Relaxed structures from a DFT study of a free-standing (110) film of 6 cation layers cut from tetragonal (P42/nmc) ZrO2; indexed on a 3.6 × 3.6 × 5.2 Å cell, with 1 HF taken up on each face per 26 Å² cell

They can include metastable forms, forms that only their symmetry keeps from distorting, and reference structures, such as a clean host or a free molecule. Many lattices were held, and may come from another functional. Learned potentials proposed many of the starting structures, and made any amorphous part.

A film (2 F, 2 H, 24 O and 12 Zr atoms), relaxed in r2SCAN+rVV10:
40
Lattice="5.0837 0 0 0 5.2038 0 0 0 29.6" pbc="T T F"
H 4.659 0.41 6.998
F 1.507 1.554 7.173
O 0.97 4.152 7.328
O 4.025 0.982 7.464
Zr 0.073 2.713 8.298
Zr 2.268 0.062 8.449
O 3.468 3.543 9.103
O 1.033 1.445 9.633
O 1.076 4.019 9.862
O 3.45 0.941 10.018
Zr 2.469 2.585 10.926
Zr 5.017 0.093 11.034
O 3.677 4.1 12.033
O 1.264 1.116 12.223
O 1.212 3.682 12.333
O 3.781 1.563 12.357
Zr 2.525 5.171 13.479
Zr 0.002 2.597 13.56
O 3.752 3.653 14.724
O 3.765 0.994 14.809
O 1.222 4.214 14.789
O 1.211 1.555 14.871
Zr 2.545 2.611 16.037
Zr 5.068 0.038 16.118
O 1.24 3.645 17.241
O 3.755 1.527 17.265
O 3.807 4.092 17.374
O 1.137 1.108 17.564
Zr 2.477 5.116 18.562
Zr 5.012 2.623 18.674
O 0.911 4.267 19.58
O 3.62 1.188 19.736
O 3.578 3.763 19.965
O 0.928 1.665 20.493
Zr 4.812 5.145 21.15
Zr 2.617 2.495 21.299
O 1.485 4.225 22.133
O 3.514 1.056 22.27
F 4.05 3.654 22.429
H 2.119 4.794 22.602

A film (2 F, 2 H, 24 O and 12 Zr atoms), relaxed in r2SCAN+rVV10:
40
Lattice="5.0837 0 0 0 5.2038 0 0 0 29.5" pbc="T T F"
H 0.404 4.831 6.976
F 3.56 3.681 7.14
O 4.102 1.083 7.312
O 1.044 4.255 7.43
Zr 4.998 2.531 8.272
Zr 2.794 5.175 8.419
O 1.594 1.678 9.068
O 4.033 3.804 9.598
O 3.986 1.231 9.849
O 1.608 4.272 9.987
Zr 2.609 2.653 10.905
Zr 0.053 5.146 11.002
O 1.401 1.146 11.986
O 3.801 4.114 12.179
O 3.863 1.538 12.334
O 1.29 3.694 12.342
Zr 2.537 0.061 13.457
Zr 5.076 2.648 13.533
O 1.315 1.579 14.677
O 3.816 1.03 14.809
O 3.838 3.679 14.816
O 1.298 4.237 14.795
Zr 2.544 2.593 16.02
Zr 5.064 5.185 16.083
O 1.271 3.643 17.232
O 1.255 1.096 17.317
O 3.824 1.59 17.285
O 3.888 4.136 17.487
Zr 2.512 0.036 18.524
Zr 0.051 2.612 18.666
O 1.32 4.083 19.648
O 3.907 0.996 19.736
O 1.338 1.438 19.922
O 3.983 3.6 20.323
Zr 0.197 5.15 21.104
Zr 2.794 2.211 21.245
O 4.276 1.317 22.222
O 1.181 3.329 22.168
F 1.81 0.591 22.25
H 0.548 2.674 22.524

A film (2 F, 2 H, 24 O and 12 Zr atoms), relaxed in r2SCAN+rVV10:
40
Lattice="5.0837 0 0 0 5.2038 0 0 0 29.5" pbc="T T F"
H 3.086 2.542 7.006
O 1.726 3.912 7.303
F 4.34 4.622 7.261
O 3.719 1.887 7.362
Zr 0.248 3.01 8.278
Zr 2.736 0.07 8.419
O 1.429 1.611 9.19
O 3.88 3.793 9.594
O 1.365 4.214 9.796
O 3.847 1.151 9.89
Zr 2.591 2.614 10.867
Zr 5.05 5.191 10.994
O 1.346 1.102 12.016
O 3.781 4.13 12.187
O 3.808 1.573 12.319
O 1.276 3.656 12.252
Zr 2.504 0.04 13.442
Zr 5.082 2.648 13.503
O 1.28 1.555 14.685
O 1.25 4.206 14.726
O 3.792 0.994 14.778
O 3.819 3.646 14.812
Zr 2.54 2.552 15.998
Zr 5.045 5.159 16.058
O 1.266 3.624 17.184
O 1.238 1.068 17.311
O 3.815 1.544 17.252
O 3.887 4.097 17.481
Zr 2.507 0.006 18.504
Zr 0.05 2.582 18.634
O 1.309 4.046 19.612
O 3.907 0.977 19.706
O 1.338 1.404 19.904
O 3.975 3.58 20.309
Zr 0.195 5.123 21.08
Zr 2.793 2.183 21.222
O 1.18 3.303 22.139
F 1.806 0.564 22.232
O 4.273 1.283 22.198
H 0.546 2.648 22.494

A film (2 F, 2 H, 24 O and 12 Zr atoms), relaxed in r2SCAN+rVV10:
40
Lattice="5.0837 0 0 0 5.2038 0 0 0 29.9" pbc="T T F"
H 4.598 0.907 7.014
F 1.381 4.838 7.04
O 3.91 0.238 7.212
O 0.844 2.182 7.645
Zr 4.969 3.855 8.193
Zr 2.26 1.018 8.433
O 3.431 2.675 8.778
O 1.226 4.593 9.549
O 3.811 5.008 9.83
O 1.553 1.792 10.31
Zr 2.735 3.446 10.748
Zr 0.195 0.516 11.182
O 4.118 2.196 11.54
O 1.299 4.131 12.162
O 3.801 4.582 12.455
O 0.979 1.34 13.004
Zr 4.878 2.995 13.409
Zr 2.333 0.063 13.835
O 3.517 1.723 14.225
O 1.25 3.679 14.808
O 3.831 4.125 15.092
O 1.564 0.876 15.675
Zr 2.747 2.536 16.065
Zr 0.203 4.809 16.491
O 4.101 1.26 16.897
O 1.279 3.221 17.445
O 3.782 3.672 17.738
O 0.962 0.404 18.36
Zr 4.885 2.083 18.718
Zr 2.345 4.357 19.152
O 3.527 0.807 19.591
O 1.269 2.795 20.07
O 3.854 3.21 20.351
O 1.649 5.128 21.122
Zr 2.82 1.581 21.467
Zr 0.112 3.948 21.707
O 4.236 0.417 22.256
O 1.171 2.361 22.689
H 0.482 1.692 22.886
F 3.699 2.965 22.861
